Relaxed point defects in NaSn2 (C2/m)

Each is one defect in a periodic cell, named by the atoms that it adds and removes. Nearby atoms may have rearranged, and its site needn't be the most stable one. Unless it was free, the lattice is the bulk crystal's, which may come from another functional.

One Sn vacancy (Na24Sn47, charge +2), relaxed in r2SCAN:
71
Lattice="6.7841 -10.4002 0.0047 6.7841 10.4002 0.0047 -3.394 0 15.0807" pbc="T T T"
Na 6.809 -1.751 0.032
Na 6.618 5.13 0.027
Na 6.837 8.635 0.171
Na 3.511 -3.47 1.437
Na 10.248 0.073 1.387
Na 3.473 3.433 1.548
Sn 4.973 -6.89 1.733
Sn 8.819 3.494 1.734
Sn 8.716 -3.548 1.789
Sn 4.864 -0.001 1.789
Sn 2.003 0.067 1.803
Sn 4.801 6.954 1.806
Sn 5.422 -8.889 3.804
Sn 5.376 -4.935 3.823
Sn 5.373 -1.967 3.83
Sn 1.435 -1.937 3.81
Sn 8.221 -1.495 3.771
Sn 8.295 1.506 3.769
Sn 5.44 1.991 3.813
Sn 5.407 4.969 3.809
Sn 8.241 5.464 3.785
Sn 5.361 8.957 3.808
Sn 8.229 -5.446 3.871
Sn 1.48 1.995 3.867
Sn 3.387 -5.454 5.904
Sn 10.174 -1.932 5.918
Sn 3.4 -1.476 5.933
Sn 3.477 1.516 5.945
Sn 10.223 1.927 5.926
Sn 3.441 5.435 5.932
Na 6.483 -6.891 6.348
Na 6.687 0.068 6.3
Na 6.432 7.022 6.312
Na 6.887 -3.374 6.467
Na 0.2 0.147 6.563
Na 6.909 3.545 6.579
Na 3.045 -3.462 8.432
Na 3.19 3.464 8.558
Na 10.474 -0.024 8.651
Na 2.912 6.867 8.671
Na 3.587 -6.95 8.752
Na 3.777 0.009 8.771
Sn 6.809 -5.258 9.057
Sn 0.031 -1.763 9.138
Sn 6.863 -1.401 9.162
Sn 7.086 1.57 9.196
Sn 6.319 5.587 9.248
Sn -0.157 2.121 9.45
Sn 4.679 -4.814 11.034
Sn 1.753 -5.423 11.122
Sn 4.847 8.048 11.11
Sn 5.014 1.957 11.247
Sn 4.856 -1.887 11.299
Sn 1.966 -1.438 11.316
Sn 8.722 -2.025 11.362
Sn 2.009 1.528 11.361
Sn 8.991 2.076 11.499
Sn 1.615 5.378 11.513
Sn 4.514 4.874 11.571
Sn 5.13 -7.537 11.974
Sn 1.508 -3.528 13.268
Sn 5.451 0.031 13.387
Sn 8.34 -0.025 13.384
Sn 0.906 3.322 13.445
Sn 5.426 6.814 13.594
Na -0.047 -0.252 13.756
Na 6.812 3.483 13.782
Na 6.785 -3.258 13.871
Na 3.619 -5.27 14.736
Na 3.559 -8.669 14.954
Na 3.365 1.732 15.047

One Sn vacancy (Na24Sn47, charge -2), relaxed in r2SCAN:
71
Lattice="6.7841 -10.4002 0.0047 6.7841 10.4002 0.0047 -3.394 0 15.0807" pbc="T T T"
Na 6.794 -5.153 0.031
Na 6.809 5.141 0.02
Na 6.545 -1.724 0.331
Na 6.962 -8.702 0.352
Na 6.504 1.71 0.35
Na 6.967 8.703 0.353
Na 3.392 -3.687 1.286
Na 3.384 3.701 1.295
Na 10.078 -0.007 1.6
Sn 4.817 -6.867 1.796
Sn 8.747 -3.313 1.839
Sn 2.835 0.005 1.799
Sn 8.735 3.295 1.834
Sn 4.833 6.863 1.783
Sn 5.274 -1.702 3.493
Sn 5.228 1.735 3.494
Sn 1.659 -2.089 3.576
Sn 1.623 2.059 3.584
Sn 5.586 -8.935 3.687
Sn 5.613 8.913 3.688
Sn 8.132 -5.303 3.814
Sn 5.243 -4.802 3.794
Sn 5.26 4.822 3.795
Sn 8.127 5.288 3.807
Sn 8.208 -1.48 4.029
Sn 8.186 1.489 4.031
Sn 3.449 -1.545 5.806
Sn 3.42 1.532 5.811
Sn 3.348 -5.549 5.917
Sn 10.436 -1.832 5.857
Sn 10.411 1.831 5.865
Sn 3.357 5.554 5.916
Na 6.563 -6.903 6.213
Na 6.586 6.904 6.212
Na 6.356 0.005 6.26
Na 0.324 0.001 6.437
Na 6.814 -3.382 6.502
Na 6.81 3.394 6.514
Na 3.208 3.489 8.448
Na 3.226 -3.493 8.45
Na 9.914 -0.002 8.509
Na 3.616 0.001 8.698
Na 3.577 -6.962 8.757
Na 3.58 6.959 8.756
Sn -0.025 -1.974 9.102
Sn -0.027 1.984 9.102
Sn 6.726 -5.403 9.154
Sn 6.728 -1.503 9.204
Sn 6.724 1.506 9.209
Sn 6.724 5.413 9.154
Sn 4.78 -8.908 11.24
Sn 1.942 -1.491 11.235
Sn 1.94 1.489 11.241
Sn 4.777 8.915 11.243
Sn 1.918 -5.436 11.287
Sn 4.77 -4.952 11.312
Sn 8.705 -1.939 11.332
Sn 8.696 1.95 11.333
Sn 4.774 1.981 11.347
Sn 4.771 4.959 11.308
Sn 1.908 5.444 11.293
Sn 4.788 -1.975 11.351
Sn 5.297 -6.975 13.331
Sn 1.408 -3.418 13.306
Sn 1.402 3.422 13.309
Sn 5.305 6.979 13.33
Sn 5.243 0.007 13.448
Sn 8.222 0.006 13.455
Na -0.147 0.001 13.622
Na 6.805 -3.378 13.825
Na 6.806 3.38 13.825

One Sn vacancy (Na24Sn47, charge +1, atomic moments summing to 0.5 μB), relaxed in r2SCAN:
71
Lattice="6.7841 -10.4002 0.0047 6.7841 10.4002 0.0047 -3.394 0 15.0807" pbc="T T T"
Na 6.806 -1.759 0.031
Na 6.8 8.662 0.131
Na 3.491 -3.469 1.419
Na 10.252 0.058 1.375
Na 3.489 3.448 1.56
Sn 4.966 -6.895 1.715
Sn 8.807 3.489 1.723
Sn 8.732 -3.558 1.781
Sn 4.863 0.008 1.78
Sn 1.997 0.059 1.792
Sn 4.82 6.94 1.806
Sn 5.423 -8.885 3.795
Sn 5.376 -4.944 3.81
Sn 5.369 -1.968 3.818
Sn 1.437 -1.938 3.813
Sn 8.22 -1.508 3.772
Sn 8.302 1.503 3.771
Sn 5.441 1.985 3.826
Sn 5.413 4.966 3.829
Sn 8.251 5.455 3.795
Sn 5.358 8.953 3.808
Sn 8.229 -5.437 3.877
Sn 1.479 1.999 3.853
Sn 3.409 -5.462 5.911
Sn 10.166 -1.934 5.926
Sn 3.409 -1.475 5.935
Sn 3.467 1.517 5.949
Sn 10.238 1.926 5.929
Sn 3.433 5.431 5.946
Na 6.701 0.078 6.304
Na 6.441 7.032 6.323
Na 6.51 -6.902 6.374
Na 6.808 -3.379 6.496
Na 0.23 0.136 6.554
Na 6.903 3.561 6.622
Na 3.07 -3.468 8.454
Na 3.174 3.461 8.589
Na 10.465 0.006 8.684
Na 2.874 6.874 8.681
Na 3.652 -6.932 8.769
Na 3.754 0.009 8.794
Sn 6.822 -5.282 9.1
Sn 0.09 -1.723 9.147
Sn 6.872 -1.398 9.157
Sn 6.963 1.571 9.204
Sn 6.355 5.624 9.246
Sn -0.138 2.086 9.497
Sn 4.85 8.01 11.028
Sn 1.787 -5.402 11.098
Sn 4.713 -4.833 11.105
Sn 4.88 -1.887 11.294
Sn 1.993 -1.452 11.346
Sn 4.934 1.939 11.274
Sn 8.719 -2.002 11.368
Sn 8.957 2.063 11.354
Sn 1.968 1.501 11.465
Sn 4.524 4.889 11.541
Sn 1.642 5.384 11.539
Sn 5.116 -7.608 12
Sn 1.504 -3.543 13.282
Sn 8.335 0.047 13.348
Sn 5.455 0.016 13.398
Sn 0.915 3.334 13.485
Sn 5.423 6.857 13.56
Na -0.094 -0.219 13.709
Na 6.831 3.471 13.72
Na 6.766 -3.271 13.858
Na 3.65 -5.278 14.696
Na 3.569 -8.664 14.948
Na 3.346 1.736 15.003
Na 3.24 5.137 15.058

One Sn vacancy (Na24Sn47, charge -1, atomic moments summing to 0.6 μB), relaxed in r2SCAN:
71
Lattice="6.7841 -10.4002 0.0047 6.7841 10.4002 0.0047 -3.394 0 15.0807" pbc="T T T"
Na 6.791 -5.158 0.004
Na 6.937 -8.702 0.328
Na 6.569 -1.731 0.31
Na 6.535 1.728 0.313
Na 6.951 8.703 0.311
Na 3.391 -3.689 1.26
Na 3.369 3.708 1.273
Na 10.101 -0.003 1.517
Sn 4.839 -6.863 1.805
Sn 8.758 -3.356 1.82
Sn 2.814 0.01 1.788
Sn 8.75 3.337 1.805
Sn 4.852 6.87 1.791
Sn 5.2 -1.688 3.479
Sn 5.154 1.705 3.474
Sn 1.67 -2.067 3.604
Sn 1.623 2.049 3.615
Sn 5.532 -8.943 3.717
Sn 5.57 8.929 3.714
Sn 8.18 -5.316 3.825
Sn 5.263 -4.794 3.801
Sn 5.276 4.806 3.786
Sn 8.171 5.305 3.796
Sn 8.223 -1.461 3.967
Sn 8.193 1.455 3.955
Sn 3.374 -5.548 5.928
Sn 10.401 -1.831 5.895
Sn 3.442 -1.549 5.851
Sn 3.421 1.534 5.85
Sn 10.365 1.828 5.901
Sn 3.402 5.547 5.932
Na 6.587 -6.91 6.223
Na 6.627 6.903 6.223
Na 6.366 0.004 6.266
Na 6.819 -3.393 6.521
Na 0.324 0 6.463
Na 6.819 3.4 6.52
Na 3.22 -3.506 8.481
Na 3.194 3.503 8.474
Na 9.88 -0.002 8.556
Na 3.616 0.001 8.733
Na 3.584 -6.954 8.774
Na 3.589 6.951 8.774
Sn -0.029 -1.981 9.11
Sn -0.029 1.989 9.111
Sn 6.733 -5.404 9.161
Sn 6.731 -1.503 9.205
Sn 6.722 1.508 9.209
Sn 6.729 5.409 9.161
Sn 4.778 -8.911 11.242
Sn 1.937 -1.489 11.238
Sn 1.935 1.493 11.248
Sn 4.777 8.915 11.246
Sn 1.921 -5.438 11.291
Sn 4.774 -4.954 11.314
Sn 4.786 -1.979 11.343
Sn 8.705 -1.945 11.335
Sn 4.772 1.985 11.345
Sn 8.693 1.953 11.333
Sn 4.774 4.959 11.313
Sn 1.911 5.445 11.3
Sn 5.295 -6.978 13.328
Sn 1.412 -3.417 13.302
Sn 1.395 3.427 13.312
Sn 5.313 6.979 13.326
Sn 5.238 0.002 13.433
Sn 8.213 0.007 13.445
Na -0.14 0.001 13.602
Na 6.8 -3.383 13.813
Na 6.806 3.381 13.813
Na 3.407 5.157 15.071

One interstitial Na atom (Na25Sn48, charge +1), relaxed in r2SCAN:
73
Lattice="6.7841 -10.4002 0.0047 6.7841 10.4002 0.0047 -3.394 0 15.0807" pbc="T T T"
Na 6.867 1.69 0.042
Na 6.875 5.243 0.045
Na 6.752 -1.764 0.138
Na 6.739 8.691 0.133
Na 3.405 -3.378 1.31
Na 10.19 -0.077 1.314
Na 4.191 3.469 1.285
Na 7.939 -6.94 1.451
Sn 4.899 -6.934 1.745
Sn 8.684 -3.687 1.811
Sn 4.778 0.038 1.781
Sn 1.897 0.205 1.805
Sn 8.815 3.464 1.792
Sn 4.778 6.891 1.779
Sn 5.397 -8.917 3.82
Sn 5.395 -4.958 3.822
Sn 5.297 -1.993 3.792
Sn 1.377 -1.873 3.769
Sn 8.156 -1.601 3.771
Sn 8.292 1.418 3.767
Sn 5.454 1.96 3.848
Sn 5.464 4.97 3.844
Sn 8.289 5.509 3.769
Sn 5.29 8.919 3.792
Sn 8.278 -5.422 4.089
Sn 1.482 1.942 4.088
Sn 3.404 -5.434 5.913
Sn 10.128 -1.944 5.926
Sn 3.346 -1.529 5.923
Sn 10.186 1.956 5.916
Sn 3.563 1.461 6.023
Sn 3.568 5.466 6.02
Na 6.666 -0.037 6.298
Na 6.665 6.974 6.303
Na 6.372 -6.934 6.372
Na 6.878 -3.478 6.619
Na 0.086 0.013 6.616
Na 7.032 3.47 6.586
Na 3.195 -3.481 8.513
Na 9.975 0.012 8.518
Na 3.163 3.466 8.521
Na 3.484 -6.934 8.812
Na 3.679 -0.031 8.802
Na 3.679 6.969 8.798
Sn -0.115 -1.949 9.148
Sn 6.673 -1.505 9.149
Sn 6.679 -5.433 9.193
Sn 6.797 1.496 9.172
Sn -0.107 1.971 9.188
Sn 6.8 5.45 9.172
Sn 8.664 -2.015 11.199
Sn 1.875 -1.443 11.194
Sn 1.959 1.518 11.196
Sn 1.954 5.426 11.197
Sn 4.723 -2.017 11.279
Sn 4.809 1.988 11.26
Sn 4.817 4.957 11.257
Sn 4.714 8.959 11.288
Sn 4.767 -8.887 11.354
Sn 1.908 -5.408 11.367
Sn 4.764 -4.973 11.354
Sn 8.683 1.951 11.372
Sn 1.291 -3.287 13.276
Sn 8.067 -0.169 13.282
Sn 5.219 -0.043 13.29
Sn 1.551 3.473 13.261
Sn 5.226 6.978 13.293
Sn 5.464 -6.93 13.401
Na 0.067 0.08 13.747
Na 6.662 3.465 13.746
Na 6.845 -3.547 13.75
Na 3.26 -8.809 14.629
Na 3.258 -5.057 14.636

One interstitial Sn atom (Na24Sn49, charge +2), relaxed in r2SCAN:
73
Lattice="6.7841 -10.4002 0.0047 6.7841 10.4002 0.0047 -3.394 0 15.0807" pbc="T T T"
Na 6.798 5.249 0.025
Na 6.807 -1.733 0.073
Na 6.795 1.781 0.083
Na 10.304 0.023 1.337
Na 3.369 -3.422 1.365
Na 3.371 3.508 1.357
Sn 4.906 -6.978 1.803
Sn 8.809 -3.562 1.757
Sn 4.76 0.01 1.761
Sn 8.825 3.58 1.778
Sn 4.892 7.013 1.799
Sn 1.88 0.01 1.866
Sn 5.48 -2.01 3.7
Sn 8.286 -1.502 3.719
Sn 8.313 1.51 3.72
Sn 5.493 2.047 3.676
Sn 8.277 -5.472 3.843
Sn 5.434 -4.96 3.782
Sn 5.45 5.001 3.785
Sn 5.347 -8.91 3.919
Sn 1.413 -1.93 3.915
Sn 1.418 1.962 3.905
Sn 8.285 5.505 3.861
Sn 5.324 8.937 3.919
Sn 3.598 1.574 5.849
Sn 3.484 -5.312 5.948
Sn 10.047 -2.087 5.936
Sn 3.572 -1.512 5.868
Sn 10.069 2.112 5.944
Sn 3.47 5.334 5.932
Na 6.642 0.021 6.246
Na 6.554 -6.983 6.348
Na 6.535 7.032 6.351
Na 6.862 -3.457 6.537
Na 6.919 3.507 6.526
Sn 1.238 0.059 7.069
Na 11.92 -0.004 7.205
Na 3.215 -3.401 8.578
Na 9.336 0.036 8.616
Na 3.235 3.462 8.57
Na 3.657 -6.9 8.8
Na 3.626 6.96 8.788
Na 3.875 0.038 8.908
Sn 6.785 5.413 9.144
Sn 6.787 -5.346 9.151
Sn 6.677 -1.518 9.187
Sn 6.684 1.58 9.183
Sn 0.043 -1.981 9.259
Sn 0.038 2.05 9.27
Sn 4.765 -8.918 11.279
Sn 1.961 -5.396 11.282
Sn 4.81 -4.934 11.299
Sn 8.708 -1.965 11.276
Sn 8.703 2.037 11.277
Sn 4.817 5.004 11.292
Sn 1.956 5.469 11.285
Sn 4.763 8.969 11.27
Sn 4.816 -1.978 11.379
Sn 1.984 -1.442 11.353
Sn 1.997 1.533 11.35
Sn 4.817 2.054 11.373
Sn 5.342 -6.937 13.307
Sn 1.423 -3.444 13.34
Sn 8.23 0.038 13.291
Sn 1.431 3.529 13.35
Sn 5.335 6.993 13.308
Sn 5.353 0.038 13.39
Na 6.808 -3.504 13.793
Na 0.006 0.04 13.768
Na 6.816 3.548 13.796
Na 3.42 -8.665 15.066
Na 3.382 -5.2 15.07
Na 3.398 8.713 15.064

One interstitial Sn atom (Na24Sn49, charge +4), relaxed in r2SCAN:
73
Lattice="6.7841 -10.4002 0.0047 6.7841 10.4002 0.0047 -3.394 0 15.0807" pbc="T T T"
Na 6.791 -1.72 0.049
Na 6.741 8.673 0.077
Na 6.83 -8.658 0.235
Na 6.73 -5.191 0.265
Na 10.042 0.078 1.344
Na 3.279 -3.471 1.39
Na 3.441 3.421 1.399
Sn 4.627 -6.963 1.699
Sn 4.841 6.723 1.712
Sn 8.767 -3.449 1.783
Sn 2.021 -0.117 1.797
Sn 8.519 3.477 1.8
Sn 4.884 0.067 1.907
Sn 5.326 8.821 3.624
Sn 5.262 -8.969 3.654
Sn 8.173 -5.509 3.733
Sn 5.324 -5.012 3.718
Sn 1.301 1.892 3.725
Sn 5.41 -2.059 3.769
Sn 1.407 -2.034 3.837
Sn 8.237 -1.462 3.793
Sn 8.187 1.494 3.875
Sn 5.295 4.924 3.906
Sn 8.145 5.425 3.854
Sn 5.319 2.02 3.981
Sn 10.21 -2.027 5.849
Sn 3.429 -5.446 5.885
Sn 3.426 -1.788 5.928
Sn 3.139 1.153 5.885
Sn 10.235 1.941 5.899
Sn 3.271 5.394 5.922
Na 7.036 -3.392 6.31
Na -0.713 -0.134 6.317
Na 6.496 -0.015 6.283
Na 6.443 6.891 6.278
Na 6.608 -6.93 6.418
Na 7.222 3.474 6.472
Sn 1.141 1.106 8.365
Na 3.753 3.387 8.358
Na 3.146 -3.61 8.509
Na 9.889 0.004 8.464
Na 3.543 6.982 8.72
Na 3.643 -6.98 8.772
Na 4.007 -0.241 8.763
Sn 6.657 -4.796 9.098
Sn 0.2 -1.832 9.086
Sn 6.737 1.637 9.137
Sn 6.675 5.374 9.102
Sn 6.964 -1.46 9.185
Sn -0.1 2.952 10.348
Sn 1.845 -5.43 11.234
Sn 2.226 1.197 11.195
Sn 4.975 8.984 11.185
Sn 4.674 -4.849 11.32
Sn 2.134 -1.783 11.274
Sn 8.637 2.033 11.273
Sn 4.707 5.106 11.277
Sn 1.875 5.744 11.273
Sn 5.032 -1.928 11.372
Sn 8.893 -1.716 11.367
Sn 4.909 2.133 11.368
Sn 4.605 -8.98 11.54
Sn 1.358 3.456 13.02
Sn 5.369 7.079 13.293
Sn 5.258 -6.827 13.401
Sn 1.452 -3.595 13.394
Sn 5.387 0.111 13.385
Sn 8.27 0.193 13.425
Na 6.724 -3.447 13.821
Na 0.009 -0.086 13.805
Na 6.828 3.523 13.8
Na 3.372 5.197 14.821
Na 3.272 1.753 15.004

One interstitial Sn atom (Na24Sn49, charge -2), relaxed in r2SCAN:
73
Lattice="6.7841 -10.4002 0.0047 6.7841 10.4002 0.0047 -3.394 0 15.0807" pbc="T T T"
Na 6.777 -8.662 0.169
Na 6.787 1.777 0.227
Na 3.388 3.335 1.247
Na 10.226 0.13 1.273
Na 3.264 -3.43 1.364
Sn 8.802 -3.37 1.627
Sn 4.777 -6.839 1.693
Sn 1.872 -0.144 1.736
Sn 4.752 -0.023 1.67
Sn 4.913 7.042 1.743
Sn 8.7 3.637 1.842
Sn 8.256 -5.427 3.576
Sn 5.414 -4.892 3.709
Sn 5.338 -1.918 3.736
Sn 8.177 -1.405 3.668
Sn 1.395 1.944 3.7
Sn 5.351 2.013 3.719
Sn 5.323 -8.829 3.751
Sn 8.239 1.583 3.824
Sn 5.377 4.989 3.762
Sn 5.299 9.013 3.814
Sn 1.386 -1.894 3.967
Sn 8.236 5.534 3.966
Sn 3.365 1.6 5.839
Sn 3.3 5.483 5.778
Sn 10.031 -1.921 5.859
Sn 3.593 -5.394 5.966
Sn 3.443 -1.408 5.969
Sn 10.281 2.015 5.981
Na 6.833 -6.74 6.166
Na 6.45 0.138 6.225
Na 6.255 7.049 6.314
Na 6.818 -3.252 6.375
Na -0.082 0.249 6.707
Na 7.461 3.618 6.681
Na 4.167 3.617 8.196
Na 3.614 -3.456 8.488
Na 9.626 -0.085 8.603
Na 2.809 6.873 8.665
Na 3.488 0.182 8.948
Sn 1.195 2.719 8.947
Sn 6.553 -5.119 8.973
Na 4.409 -7.448 9.091
Sn 6.643 -1.422 9.142
Sn 6.594 1.531 9.062
Sn 6.765 5.678 9.109
Sn -0.084 -1.805 9.155
Sn 0.028 0.797 10.717
Sn 2.068 -5.215 11.037
Sn 2.205 -2.02 11.014
Sn 4.651 5.174 11.045
Sn 4.416 8.398 10.986
Sn 8.438 2.271 11.099
Sn 1.75 5.104 11.125
Sn 4.911 2.219 11.311
Sn 4.914 -5.08 11.367
Sn 8.28 -2.084 11.542
Sn 5.134 -2.084 11.557
Sn 4.144 -9.48 11.731
Sn 2.569 0.79 12.143
Sn 8.262 0.353 13.229
Sn 5.323 -7.235 13.262
Sn 1.359 -3.548 13.315
Sn 1.389 3.251 13.317
Sn 5.296 6.866 13.291
Sn 5.348 0.23 13.403
Na -0.098 -0.448 13.69
Na 6.767 3.678 13.67
Na 6.83 -3.859 13.808
Na 3.287 8.712 14.759
Na 3.362 -1.688 14.891
Na 3.466 -5.225 14.962
Na 3.307 5.169 15.002

One interstitial Sn atom (Na24Sn49, charge -1, atomic moments summing to 0.5 μB), relaxed in r2SCAN:
73
Lattice="6.7841 -10.4002 0.0047 6.7841 10.4002 0.0047 -3.394 0 15.0807" pbc="T T T"
Na 6.771 -8.652 0.172
Na 6.783 1.787 0.252
Na 10.224 0.134 1.273
Na 3.375 3.35 1.269
Na 3.276 -3.427 1.37
Sn 8.805 -3.425 1.635
Sn 4.789 -6.817 1.706
Sn 1.872 -0.124 1.745
Sn 4.756 -0.024 1.684
Sn 4.912 7.012 1.748
Sn 8.702 3.658 1.837
Sn 8.251 -5.435 3.618
Sn 8.179 -1.426 3.648
Sn 5.336 -8.829 3.744
Sn 5.413 -4.894 3.738
Sn 5.334 -1.929 3.741
Sn 1.401 1.951 3.714
Sn 5.357 2.009 3.731
Sn 8.247 1.574 3.792
Sn 5.381 4.979 3.777
Sn 5.299 9.01 3.797
Sn 1.386 -1.902 3.954
Sn 8.236 5.533 3.973
Sn 10.034 -1.928 5.843
Sn 3.371 1.585 5.849
Sn 3.311 5.477 5.793
Sn 3.581 -5.407 5.989
Sn 3.435 -1.421 5.971
Sn 10.274 1.998 5.964
Na 6.8 -6.801 6.195
Na 6.472 0.097 6.191
Na 6.844 -3.289 6.348
Na 6.25 7.027 6.295
Na 0.073 0.196 6.617
Na 7.425 3.582 6.633
Na 4.181 3.604 8.193
Na 3.521 -3.453 8.512
Na 9.651 -0.081 8.556
Na 2.791 6.853 8.64
Sn 6.509 -5.131 8.941
Na 3.47 0.222 8.938
Sn 6.601 1.488 9.016
Na 4.298 -7.415 9.082
Sn 0.08 -1.788 9.112
Sn 1.201 2.749 9.058
Sn 6.753 5.658 9.094
Sn 6.665 -1.447 9.157
Sn -0.015 0.81 10.776
Sn 4.517 8.354 10.875
Sn 2.018 -5.215 11.057
Sn 2.236 -1.88 11.131
Sn 8.321 2.3 11.139
Sn 1.711 5.125 11.147
Sn 4.617 5.206 11.052
Sn 4.894 -5.079 11.349
Sn 5.014 2.285 11.306
Sn 8.335 -2.093 11.514
Sn 4.054 -9.526 11.649
Sn 5.169 -2.099 11.585
Sn 2.618 0.885 12.163
Sn 5.279 -7.29 13.165
Sn 8.259 0.329 13.226
Sn 1.366 -3.545 13.318
Sn 1.352 3.275 13.333
Sn 5.31 6.935 13.273
Sn 5.337 0.219 13.393
Na -0.127 -0.418 13.732
Na 6.746 3.725 13.729
Na 6.842 -3.85 13.823
Na 3.284 8.713 14.806
Na 3.47 -5.239 14.931
Na 3.364 -1.712 14.937
Na 3.332 5.205 14.973

Na in place of one Sn atom (Na25Sn47, charge +1), relaxed in r2SCAN:
72
Lattice="6.7841 -10.4002 0.0047 6.7841 10.4002 0.0047 -3.394 0 15.0807" pbc="T T T"
Na 6.637 -1.745 0.024
Na 6.7 8.68 0.029
Na 6.798 5.24 0.061
Na 6.76 1.759 0.218
Na 3.315 -3.43 1.343
Na 10.138 -0.001 1.311
Na 3.321 3.469 1.334
Sn 8.682 -3.482 1.742
Sn 4.77 6.937 1.742
Sn 4.85 -6.936 1.769
Sn 1.844 0.027 1.813
Sn 4.715 0.041 1.796
Sn 8.763 3.522 1.785
Sn 5.305 -8.919 3.813
Sn 8.193 -5.439 3.799
Sn 5.336 -4.924 3.772
Sn 1.364 -1.964 3.835
Sn 5.298 -1.964 3.785
Sn 8.151 -1.472 3.753
Sn 8.169 1.521 3.793
Sn 5.328 4.968 3.791
Sn 8.178 5.467 3.82
Sn 5.278 8.923 3.777
Sn 1.353 1.982 3.865
Sn 5.275 2.012 3.85
Sn 3.4 -5.404 5.904
Sn 10.101 -1.94 5.895
Sn 3.355 -1.504 5.947
Sn 10.143 1.966 5.923
Sn 3.361 5.471 5.899
Sn 3.287 1.481 5.996
Na 6.465 -6.812 6.317
Na 6.47 -0.011 6.269
Na 6.41 6.929 6.289
Na 7.014 -3.395 6.371
Na 0.11 -0.081 6.453
Na 7.243 3.504 6.545
Na 4.211 3.541 8.295
Na 3.139 -3.47 8.495
Na 9.954 -0.028 8.498
Na 3.643 -6.907 8.724
Na 3.537 6.946 8.772
Na 3.767 -0.03 8.896
Sn 6.888 1.366 9.05
Sn 6.651 -5.087 9.054
Sn -0.144 -1.852 9.145
Sn 6.773 5.538 9.128
Sn 6.717 -1.727 9.161
Na 0.895 2.33 9.664
Sn 4.95 -8.846 10.931
Sn 1.945 5.241 11.131
Sn 8.804 1.901 11.189
Sn 5.158 2.067 11.236
Sn 1.901 -5.516 11.278
Sn 4.759 -5.054 11.269
Sn 4.73 -2.105 11.317
Sn 8.671 -2.139 11.327
Sn 1.84 -1.666 11.275
Sn 4.843 5.003 11.312
Sn 4.699 9.048 11.342
Sn 2.57 1.079 12.112
Sn 5.391 -7.082 13.224
Sn 8.143 -0.043 13.245
Sn 1.342 -3.571 13.338
Sn 5.22 -0.049 13.316
Sn 5.259 7.009 13.315
Sn 1.478 3.527 13.384
Na 6.799 -3.67 13.74
Na -0.149 0.003 13.747
Na 6.785 3.526 13.801
Na 3.336 -8.684 15.006
Na 3.419 -5.25 14.985

Na in place of one Sn atom (Na25Sn47, charge -1), relaxed in r2SCAN:
72
Lattice="6.7841 -10.4002 0.0047 6.7841 10.4002 0.0047 -3.394 0 15.0807" pbc="T T T"
Na 6.706 -1.745 0.032
Na 6.824 5.186 0.03
Na 6.699 -5.09 0.188
Na 3.308 -3.494 1.286
Na 10.157 -0.032 1.341
Na 3.419 3.568 1.426
Sn 4.845 6.95 1.746
Sn 4.821 -6.989 1.761
Sn 8.743 -3.382 1.796
Sn 1.93 -0.002 1.758
Sn 4.82 0.053 1.766
Sn 8.727 3.395 1.789
Sn 5.364 -8.946 3.802
Sn 8.208 -5.397 3.809
Sn 5.34 -4.941 3.762
Sn 1.457 -2.001 3.785
Sn 5.375 -1.968 3.773
Sn 1.42 1.981 3.788
Sn 5.359 2.008 3.821
Sn 5.35 4.968 3.812
Sn 8.207 5.401 3.81
Sn 5.375 8.892 3.812
Sn 8.227 -1.472 3.878
Sn 8.215 1.49 3.873
Sn 3.411 -5.432 5.915
Sn 3.414 -1.521 5.907
Sn 3.372 1.488 5.907
Sn 3.39 5.452 5.943
Sn 10.214 -1.933 5.984
Sn 10.211 1.948 5.959
Na 6.527 -6.926 6.229
Na 6.49 -0.039 6.3
Na 6.535 6.925 6.303
Na 0.207 -0.078 6.521
Na 6.964 -3.477 6.614
Na 6.986 3.441 6.585
Na 3.139 -3.484 8.508
Na 3.315 3.458 8.505
Na 10.077 -0.003 8.634
Na 3.621 -6.942 8.771
Na 3.568 0 8.774
Na 3.674 6.975 8.849
Sn 0.229 1.948 8.935
Sn 6.778 -5.541 9.15
Sn 6.67 1.423 9.113
Sn 6.748 5.427 9.104
Sn -0.106 -1.989 9.185
Sn 6.864 -1.521 9.167
Sn 1.898 -5.517 11.232
Sn 4.838 -2.091 11.197
Sn 1.95 -1.537 11.198
Sn 1.795 1.432 11.242
Sn 8.607 1.941 11.198
Sn 4.815 4.874 11.231
Sn 4.781 -5.052 11.313
Sn 8.839 -1.976 11.318
Sn 4.818 1.934 11.326
Sn 1.954 5.445 11.253
Na 5.093 -8.616 11.448
Sn 4.887 9.059 11.502
Sn 1.452 -3.5 13.245
Sn 5.28 -0.162 13.308
Sn 8.151 -0.028 13.317
Sn 1.432 3.524 13.307
Sn 5.361 6.829 13.259
Sn 5.427 -6.546 13.657
Na 6.791 3.516 13.75
Na 6.736 -3.483 13.762
Na 0.054 -0.046 13.814
Na 3.427 -8.623 14.924
Na 3.391 1.726 14.995
Na 3.436 8.664 14.958
